Relaxed surfaces of ZnBe3Te4 (R3m)

Miller indices refer to the conventional cell with roughly a = 4.1 Å, c = 40.0 Å. A slab's termination, or an adsorbate's site, needn't be the most stable one. Unless it was free, the lattice is the bulk crystal's, which may come from another functional.

A (11-20) slab (18 Be, 24 Te and 6 Zn atoms), relaxed in r2SCAN+rVV10:
48
Lattice="7.04 0 0 2.3467 13.3175 0 0 0 24.4214" pbc="T T F"
Te 6.986 12.262 6.633
Te 7.032 2.689 7.05
Te 2.349 5.869 7.091
Te 4.686 9.084 7.071
Zn 6.736 0.161 7.45
Be 6.79 10.083 7.596
Be 2.099 3.592 7.701
Be 4.436 6.824 7.725
Zn 5.998 13.209 8.872
Be 5.948 3.358 9.143
Be 1.238 6.62 9.147
Be 3.581 9.843 9.129
Te 3.587 12.278 9.099
Te 3.618 2.528 9.193
Te 5.946 5.805 9.248
Te 8.27 9.074 9.193
Te 7.087 12.293 11.088
Te 7.114 2.578 11.19
Be 2.421 3.349 11.221
Te 2.408 5.815 11.183
Be 4.748 6.622 11.247
Te 4.737 9.077 11.197
Be 7.088 9.862 11.215
Zn 2.443 13.273 11.223
Te 3.594 2.578 13.232
Be 5.941 3.349 13.201
Te 5.928 5.815 13.239
Be 1.228 6.622 13.175
Te 8.257 9.077 13.224
Be 3.568 9.862 13.206
Zn 5.963 13.273 13.198
Te 3.567 12.293 13.333
Te 7.138 2.528 15.228
Te 2.426 5.805 15.174
Te 4.75 9.074 15.228
Be 2.428 3.358 15.279
Be 4.758 6.62 15.275
Be 7.101 9.843 15.292
Te 7.107 12.278 15.322
Zn 2.478 13.209 15.549
Be 5.619 3.592 16.72
Be 7.956 6.824 16.696
Be 3.27 10.083 16.825
Zn 3.216 0.161 16.971
Te 5.869 5.869 17.33
Te 3.512 2.689 17.371
Te 8.206 9.084 17.351
Te 3.466 12.262 17.788

A (1 0 -1 16) slab (18 Be, 24 Te and 6 Zn atoms), relaxed in r2SCAN+rVV10 with the first 16 atoms held:
48
Lattice="4.0645 0 0 0 23.0172 0 0 0 24.7008" pbc="T T F"
Te 0 7.265 11.203
Be 2.032 8.675 11.245
Zn 2.032 2.884 11.296
Te 0 12.96 11.288
Be 2.032 14.373 11.323
Te 0 18.657 11.368
Be 2.032 20.068 11.407
Te 0 1.328 11.461
Te 2.032 10.136 13.24
Zn 0 5.755 13.333
Be 0 11.546 13.281
Te 2.032 15.831 13.325
Be 0 17.244 13.36
Te 2.032 21.528 13.405
Be 0 22.939 13.444
Te 2.032 4.199 13.498
Te 0 18.148 7.027
Te 0 1.526 7.078
Te 0 7.249 7.129
Te 0 12.933 7.196
Be 2.032 2.601 7.731
Zn 2.032 19.495 7.68
Be 2.032 8.349 7.75
Be 2.032 14.025 7.828
Zn 0 0 9.206
Te 2.032 4.472 9.197
Be 0 5.873 9.161
Be 0 11.577 9.242
Te 2.032 10.168 9.283
Be 0 17.208 9.296
Te 2.032 15.818 9.39
Te 2.032 21.406 9.354
Te 0 13.039 15.217
Be 2.032 14.428 15.33
Te 0 18.682 15.349
Te 0 1.372 15.435
Be 2.032 20.088 15.418
Be 2.032 2.78 15.513
Te 0 7.186 15.541
Zn 2.032 8.816 15.584
Be 0 16.819 16.831
Be 0 5.279 16.945
Be 0 22.517 16.903
Zn 0 11.291 17.08
Te 2.032 15.707 17.423
Te 2.032 4.152 17.536
Te 2.032 21.402 17.49
Te 2.032 10.042 17.911

A (11-23) slab (18 Be, 24 Te and 6 Zn atoms), relaxed in r2SCAN+rVV10 with the first 18 atoms held:
48
Lattice="7.04 0 0 -1.1733 13.4717 0 0 0 25.9202" pbc="T T F"
Zn 5.867 12.88 10.754
Te 0 1.99 11.148
Be 2.347 2.762 11.266
Te 2.347 5.178 11.635
Be 4.693 5.959 11.754
Te 4.693 8.372 12.122
Be 0 9.148 12.24
Te 0 11.551 12.607
Zn 2.347 12.574 12.763
Te 3.52 1.683 13.157
Be 5.867 2.456 13.275
Te 5.867 4.872 13.644
Be 1.173 5.652 13.763
Te 1.173 8.066 14.131
Be 3.52 8.841 14.249
Te 3.52 11.245 14.616
Zn 5.867 12.267 14.772
Te 0 1.377 15.166
Te -0.06 2.567 7.114
Te 2.273 5.88 7.601
Be 1.888 3.537 7.824
Te 4.613 9.018 8.082
Te -0.289 12.235 8.283
Be 4.36 6.681 8.362
Be -0.348 9.931 8.788
Be 5.934 3.02 9.144
Zn 1.868 13.259 9.054
Te 3.525 2.311 9.159
Te 5.88 5.439 9.701
Be 1.16 6.269 9.719
Te 1.172 8.685 10.165
Be 3.512 9.472 10.204
Te 3.477 11.889 10.541
Be 2.388 2.08 15.301
Te 2.384 4.53 15.611
Be 4.715 5.338 15.776
Te 4.688 7.796 16.146
Be 0.039 8.517 16.244
Te 0.174 10.963 16.62
Be 5.543 2.162 16.827
Zn 2.611 12.052 16.936
Be 0.849 5.292 17.235
Te 3.476 1.12 17.32
Te 5.796 4.32 17.745
Be 3.133 8.492 17.838
Te 1.054 7.442 18.214
Zn 5.459 10.833 18.304
Te 3.213 10.52 19.153
